Relaxed structures: Fm-3m Au(111) on Pnma YCuS2(001)

14 cells of Au(111) on 2 of YCuS2(001), with [2-31] along [010]; the film is strained by +2.2% and +0.6% in the plane and −1.9% along its normal. The learned potential PET-MAD placed the film on the substrate, for up to three pairs of terminations. DFT then relaxed up to 6 Å on each side of the interface, with the rest of the substrate held and the rest of the film rigid, and the same atoms of each slab alone.

The interface (Au70Cu24S48Y24), relaxed in r2SCAN+rVV10:
166
Lattice="7.8602 0 0 0 13.3977 0 0 0 44.8" pbc="T T F"
Cu 2.939 6.168 6.891
Cu 6.869 6.168 6.891
S 2.943 3.986 7.188
S 6.873 3.986 7.188
S 0.977 7.311 7.281
S 4.907 7.311 7.281
Y 0.978 4.747 8.702
Y 4.908 4.747 8.702
Y 2.943 8.264 8.964
Y 6.873 8.264 8.964
Cu 0.983 0.521 10.03
Cu 4.913 0.521 10.03
S 0.977 9.412 10.325
S 4.907 9.412 10.325
S 2.945 6.092 10.421
S 6.875 6.092 10.421
S 2.948 12.848 10.404
S 6.878 12.848 10.404
S 0.981 2.71 10.473
S 4.911 2.71 10.473
Cu 0.977 7.266 11.216
Cu 4.907 7.266 11.216
Y 0.982 11.582 11.949
Y 4.912 11.582 11.949
Y 2.946 1.8 12.037
Y 6.876 1.8 12.037
Cu 2.948 6.092 12.761
Cu 6.878 6.092 12.761
S 0.983 0.514 13.534
S 4.913 0.514 13.534
S 2.948 10.664 13.481
S 6.878 10.664 13.481
S 2.948 3.965 13.613
S 6.878 3.965 13.613
S 0.983 7.213 13.559
S 4.913 7.213 13.559
Cu 2.948 12.78 14.338
Cu 6.878 12.78 14.338
Y 0.983 4.905 15.132
Y 4.913 4.905 15.132
Y 2.948 8.492 15.076
Y 6.878 8.492 15.076
Cu 0.983 0.618 15.87
Cu 4.913 0.618 15.87
S 2.948 6.185 16.648
S 6.878 6.185 16.648
S 0.983 9.433 16.595
S 4.913 9.433 16.595
S 0.983 2.734 16.727
S 4.913 2.734 16.727
S 2.948 12.884 16.674
S 6.878 12.884 16.674
Cu 0.983 7.317 17.452
Cu 4.913 7.317 17.452
Y 2.948 1.793 18.247
Y 6.878 1.793 18.247
Y 0.983 11.604 18.19
Y 4.913 11.604 18.19
Cu 2.948 6.081 18.984
Cu 6.878 6.081 18.984
S 2.948 10.664 19.71
S 6.878 10.664 19.71
S 0.983 0.514 19.763
S 4.913 0.514 19.763
S 2.948 3.965 19.842
S 6.878 3.965 19.842
S 0.983 7.213 19.788
S 4.913 7.213 19.788
Cu 2.946 12.793 20.543
Cu 6.876 12.793 20.54
Y 2.945 8.482 21.291
Y 6.88 8.485 21.296
Y 0.983 4.903 21.368
Y 4.912 4.898 21.37
Cu 0.981 0.6 22.091
Cu 4.911 0.595 22.092
S 0.986 9.403 22.834
S 4.909 9.398 22.824
S 2.946 6.158 22.938
S 6.879 6.159 22.938
S 2.939 12.829 22.875
S 6.886 12.823 22.868
S 0.979 2.73 23.001
S 4.899 2.724 23.004
Cu 0.983 7.209 23.328
Cu 4.913 7.205 23.315
Y 2.931 1.611 24.399
Y 6.875 1.606 24.38
Y 1.006 11.491 24.529
Y 4.907 11.511 24.47
S 0.946 0.472 25.897
S 4.914 0.5 25.863
S 6.866 10.529 25.937
S 2.986 10.658 26.058
Cu 6.783 12.695 26.635
Cu 2.966 12.889 26.74
Au 0.185 3.337 28.523
Au 2.966 4.223 28.494
Au 5.765 5.172 28.49
Au 0.72 6.097 28.477
Au 3.51 7.016 28.511
Au 6.303 7.93 28.534
Au 4.031 9.846 28.524
Au 6.891 10.78 28.547
Au 2.523 1.408 28.591
Au 5.274 2.404 28.562
Au 1.247 8.858 28.587
Au 7.516 0.549 28.733
Au 1.759 11.801 28.736
Au 4.755 12.785 28.683
Au 4.13 1.042 30.933
Au 1.836 2.966 30.902
Au 4.62 3.924 30.912
Au 7.437 4.881 30.907
Au 2.378 5.809 30.904
Au 5.178 6.748 30.908
Au 0.124 7.687 30.921
Au 2.954 8.662 30.909
Au 5.729 9.608 30.872
Au 0.682 10.527 30.936
Au 3.548 11.526 30.923
Au 6.4 12.472 30.918
Au 1.343 0.096 30.954
Au 6.892 2.048 30.963
Au 5.771 0.706 33.234
Au 0.718 1.662 33.234
Au 3.525 2.619 33.234
Au 6.333 3.576 33.234
Au 1.28 4.533 33.234
Au 4.087 5.49 33.234
Au 6.894 6.447 33.234
Au 1.841 7.404 33.234
Au 4.648 8.361 33.234
Au 7.455 9.318 33.234
Au 2.402 10.275 33.234
Au 5.21 11.232 33.234
Au 0.157 12.189 33.234
Au 2.964 13.146 33.234
Au 7.452 0.393 35.554
Au 2.399 1.35 35.554
Au 5.206 2.307 35.554
Au 0.153 3.264 35.554
Au 2.961 4.221 35.554
Au 5.768 5.178 35.554
Au 0.715 6.135 35.554
Au 3.522 7.092 35.554
Au 6.329 8.049 35.554
Au 1.276 9.006 35.554
Au 4.083 9.963 35.554
Au 6.891 10.92 35.554
Au 1.838 11.877 35.554
Au 4.645 12.834 35.554
Au 1.274 0.075 37.928
Au 4.081 1.032 37.928
Au 6.889 1.989 37.928
Au 1.836 2.946 37.928
Au 4.643 3.903 37.928
Au 7.45 4.86 37.928
Au 2.397 5.817 37.928
Au 5.204 6.774 37.928
Au 0.151 7.731 37.928
Au 2.958 8.688 37.928
Au 5.766 9.645 37.928
Au 0.713 10.601 37.928
Au 3.52 11.558 37.928
Au 6.327 12.515 37.928

The strained slab of Fm-3m Au(111) alone (Au70), relaxed in r2SCAN+rVV10:
70
Lattice="7.8602 0 0 0 13.3977 0 0 0 22.4" pbc="T T F"
Au 7.44 0.374 6.548
Au 2.387 1.333 6.548
Au 5.195 2.288 6.548
Au 0.14 3.246 6.548
Au 2.947 4.202 6.548
Au 5.754 5.16 6.548
Au 0.702 6.117 6.548
Au 3.509 7.073 6.548
Au 6.318 8.03 6.548
Au 1.266 8.988 6.548
Au 4.073 9.945 6.548
Au 6.88 10.901 6.548
Au 1.826 11.859 6.548
Au 4.633 12.816 6.548
Au 1.262 0.062 8.893
Au 4.068 1.019 8.893
Au 6.875 1.976 8.893
Au 1.822 2.933 8.893
Au 4.63 3.89 8.893
Au 7.436 4.847 8.893
Au 2.384 5.804 8.893
Au 5.192 6.761 8.893
Au 0.139 7.718 8.893
Au 2.946 8.675 8.893
Au 5.754 9.632 8.893
Au 0.7 10.589 8.893
Au 3.507 11.545 8.893
Au 6.314 12.503 8.893
Au 5.749 0.7 11.203
Au 0.696 1.657 11.203
Au 3.504 2.614 11.203
Au 6.311 3.571 11.203
Au 1.258 4.528 11.203
Au 4.065 5.485 11.203
Au 6.872 6.442 11.203
Au 1.819 7.399 11.203
Au 4.627 8.356 11.203
Au 7.434 9.313 11.203
Au 2.381 10.27 11.203
Au 5.188 11.227 11.203
Au 0.135 12.184 11.203
Au 2.942 13.141 11.203
Au 7.43 0.388 13.523
Au 2.377 1.345 13.523
Au 5.184 2.302 13.523
Au 0.132 3.259 13.523
Au 2.939 4.216 13.523
Au 5.746 5.173 13.523
Au 0.693 6.13 13.523
Au 3.5 7.087 13.523
Au 6.307 8.044 13.523
Au 1.254 9.001 13.523
Au 4.062 9.958 13.523
Au 6.869 10.915 13.523
Au 1.816 11.872 13.523
Au 4.623 12.829 13.523
Au 1.252 0.07 15.896
Au 4.06 1.027 15.896
Au 6.867 1.984 15.896
Au 1.814 2.941 15.896
Au 4.621 3.898 15.896
Au 7.428 4.855 15.896
Au 2.375 5.812 15.896
Au 5.183 6.769 15.896
Au 0.13 7.726 15.896
Au 2.937 8.683 15.896
Au 5.744 9.639 15.896
Au 0.691 10.597 15.896
Au 3.498 11.553 15.896
Au 6.305 12.51 15.896
